Relaxed structures: I41/amd Sn(110) on P212121 As2O5(101)

6 cells of Sn(110) on 1 of As2O5(101), with [1-10] along [010]; the film is strained by +2.8% and +2.7% in the plane and −1.8% along its normal. The learned potential PET-MAD placed the film on the substrate, for up to three pairs of terminations. DFT then relaxed up to 6 Å on each side of the interface, with the rest of the substrate held and the rest of the film rigid, and the same atoms of each slab alone.

The interface (As40O100Sn36), relaxed in r2SCAN+rVV10:
176
Lattice="8.477 0 0 0 9.8183 0 0 0 46.08" pbc="T T F"
As 1.404 9.415 6.954
O 1.813 1.319 7.27
O 5.272 8.39 7.294
O 7.635 3.137 7.376
O 4.232 0.938 8.041
O 8.443 9.268 8.036
O 2.526 8.623 8.088
O 1.896 3.56 8.293
As 4.225 9.027 8.32
As 2.942 2.106 8.388
O 4.34 3.249 8.418
O 6.393 6.059 8.359
O 4.961 5.98 8.469
As 0.158 3.443 8.583
O 0.06 4.979 9.373
As 4.604 4.565 9.474
As 8.228 8.951 9.698
O 0.106 2.148 9.768
O 6.617 9.401 9.937
O 2.72 1.589 10.002
O 8.396 7.29 10.02
O 4.175 8.697 10.014
As 7.144 5.91 10.055
O 6.1 4.337 10.206
O 3.306 4.872 10.481
O 0.942 9.674 10.638
O 5.849 6.895 10.807
As 1.25 1.683 11.066
As 5.539 8.612 11.227
O 5.129 0.58 11.649
O 1.542 3.382 11.603
O 7.606 5.354 11.721
O 4.192 2.954 12.044
O 8.257 1.602 12.135
As 2.944 4.275 12.267
O 1.901 5.788 12.326
O 2.308 0.93 12.373
O 4.268 8.068 12.44
O 6.918 8.707 12.386
As 3.958 1.348 12.571
O 4.421 5.242 12.809
As 0.28 5.743 12.847
As 4.519 6.768 13.524
O 0.182 7.269 13.562
As 8.197 1.344 13.8
O 0.039 4.415 13.897
O 6.565 1.788 14.039
O 2.683 3.81 13.984
O 6.151 6.72 14.026
As 7.186 8.237 14.108
O 4.056 1.098 14.238
O 8.438 9.553 14.323
O 0.924 2.098 14.701
O 3.315 7.101 14.651
O 5.794 9.145 14.778
As 1.291 3.865 15.111
As 5.529 1.015 15.346
O 1.555 5.554 15.679
O 5.162 2.783 15.756
O 7.553 7.598 15.806
O 4.2 5.146 16.134
O 8.294 3.783 16.219
As 2.948 6.462 16.35
O 2.326 3.093 16.419
O 1.912 7.979 16.431
O 6.922 1.07 16.474
O 4.277 0.465 16.561
As 3.958 3.537 16.657
O 4.421 7.43 16.895
As 0.28 7.931 16.933
As 4.519 8.956 17.61
O 0.182 9.457 17.648
As 8.197 3.532 17.886
O 0.039 6.603 17.983
O 6.565 3.976 18.125
O 2.683 5.998 18.07
O 6.151 8.909 18.112
As 7.186 0.607 18.194
O 4.056 3.286 18.324
O 8.438 1.923 18.409
O 3.315 9.289 18.737
O 0.924 4.286 18.788
O 5.794 1.515 18.865
As 1.291 6.053 19.197
As 5.529 3.203 19.433
O 5.162 4.971 19.842
O 1.555 7.742 19.765
O 7.553 9.787 19.892
O 4.2 7.334 20.221
O 8.294 5.971 20.306
As 2.948 8.65 20.436
O 1.912 0.348 20.518
O 2.326 5.281 20.505
O 4.277 2.653 20.647
O 6.922 3.259 20.56
As 3.958 5.725 20.744
As 0.28 0.301 21.019
O 4.421 9.618 20.981
As 4.519 1.326 21.697
O 0.182 1.827 21.734
As 8.137 5.74 21.963
O 0.008 8.784 22.039
O 2.644 8.097 22.121
O 6.147 1.282 22.207
O 6.493 6.122 22.16
As 7.189 2.799 22.274
O 4.014 5.415 22.415
O 8.423 4.138 22.465
O 3.318 1.7 22.781
O 5.775 3.674 22.949
O 0.763 6.519 22.968
As 1.262 8.271 23.256
As 5.492 5.336 23.515
O 1.603 0.149 23.644
O 5.126 7.084 23.939
O 7.578 2.239 24.007
O 4.232 9.458 24.136
As 2.968 0.974 24.44
O 8.335 8.45 24.466
O 1.942 2.506 24.586
O 6.95 5.446 24.552
O 2.295 7.507 24.582
As 3.932 7.915 24.766
O 4.383 4.777 24.893
O 4.426 1.929 24.972
As 0.33 2.58 25.099
O 0.373 4.168 25.724
As 4.462 3.352 25.87
O 2.689 0.336 26.029
As 8.221 8.191 26.123
As 7.423 5.17 26.231
O 6.565 8.637 26.258
O 0.019 1.547 26.383
O 0.122 6.556 26.388
O 4.128 7.602 26.433
O 5.979 3.184 26.583
O 3.248 3.458 27.028
O 0.585 8.89 27.389
Sn 1.609 0.918 27.632
As 5.378 8.302 27.591
O 6.079 6.825 28.098
Sn 6.782 2.694 28.572
Sn 3.073 4.26 29.047
Sn 1.612 6.954 29.414
Sn 5.843 5.386 29.616
Sn 5.352 0.721 30.371
Sn 2.544 9.556 30.693
Sn 7.765 8.717 30.833
Sn 8.444 4.997 31.058
Sn 0.282 1.882 31.166
Sn 4.089 6.865 31.463
Sn 4.409 3.221 31.751
Sn 6.55 1.036 33.2
Sn 6.616 4.448 33.335
Sn 2.181 5.52 33.323
Sn 6.532 7.624 33.314
Sn 2.157 2.268 33.438
Sn 2.21 8.764 33.49
Sn 0.264 0.435 35.332
Sn 4.502 2.071 35.332
Sn 0.264 3.708 35.332
Sn 4.502 5.344 35.332
Sn 0.264 6.981 35.332
Sn 4.502 8.617 35.332
Sn 2.393 0.776 37.461
Sn 6.632 2.412 37.461
Sn 2.393 4.049 37.461
Sn 6.632 5.685 37.461
Sn 2.393 7.321 37.461
Sn 6.632 8.958 37.461
Sn 4.712 0.654 39.308
Sn 0.474 2.291 39.308
Sn 4.712 3.927 39.308
Sn 0.474 5.564 39.308
Sn 4.712 7.2 39.308
Sn 0.474 8.836 39.308

The strained slab of I41/amd Sn(110) alone (Sn36), relaxed in r2SCAN+rVV10:
36
Lattice="8.477 0 0 0 9.8183 0 0 0 24" pbc="T T F"
Sn 0.714 1.598 6.501
Sn 6.313 2.284 7.082
Sn 2.201 6.883 7.202
Sn 2.245 3.91 7.403
Sn 2.175 0.071 8.614
Sn 6.092 4.867 8.707
Sn 5.396 0.026 8.796
Sn 0.442 5.497 9.211
Sn 8.359 2.358 9.348
Sn 8.111 8.436 9.449
Sn 4.007 2.821 9.52
Sn 4.039 7.057 9.478
Sn 2.073 8.702 11.49
Sn 6.341 0.606 11.554
Sn 1.989 2.148 11.596
Sn 6.286 3.875 11.56
Sn 2.106 5.456 11.579
Sn 6.256 7.143 11.601
Sn 0.152 0.413 13.5
Sn 4.391 2.05 13.5
Sn 0.152 3.686 13.5
Sn 4.391 5.322 13.5
Sn 0.152 6.959 13.5
Sn 4.391 8.595 13.5
Sn 2.282 0.754 15.629
Sn 6.52 2.39 15.629
Sn 2.282 4.027 15.629
Sn 6.52 5.663 15.629
Sn 2.282 7.3 15.629
Sn 6.52 8.936 15.629
Sn 4.601 0.633 17.476
Sn 0.362 2.269 17.476
Sn 4.601 3.905 17.476
Sn 0.362 5.542 17.476
Sn 4.601 7.178 17.476
Sn 0.362 8.815 17.476
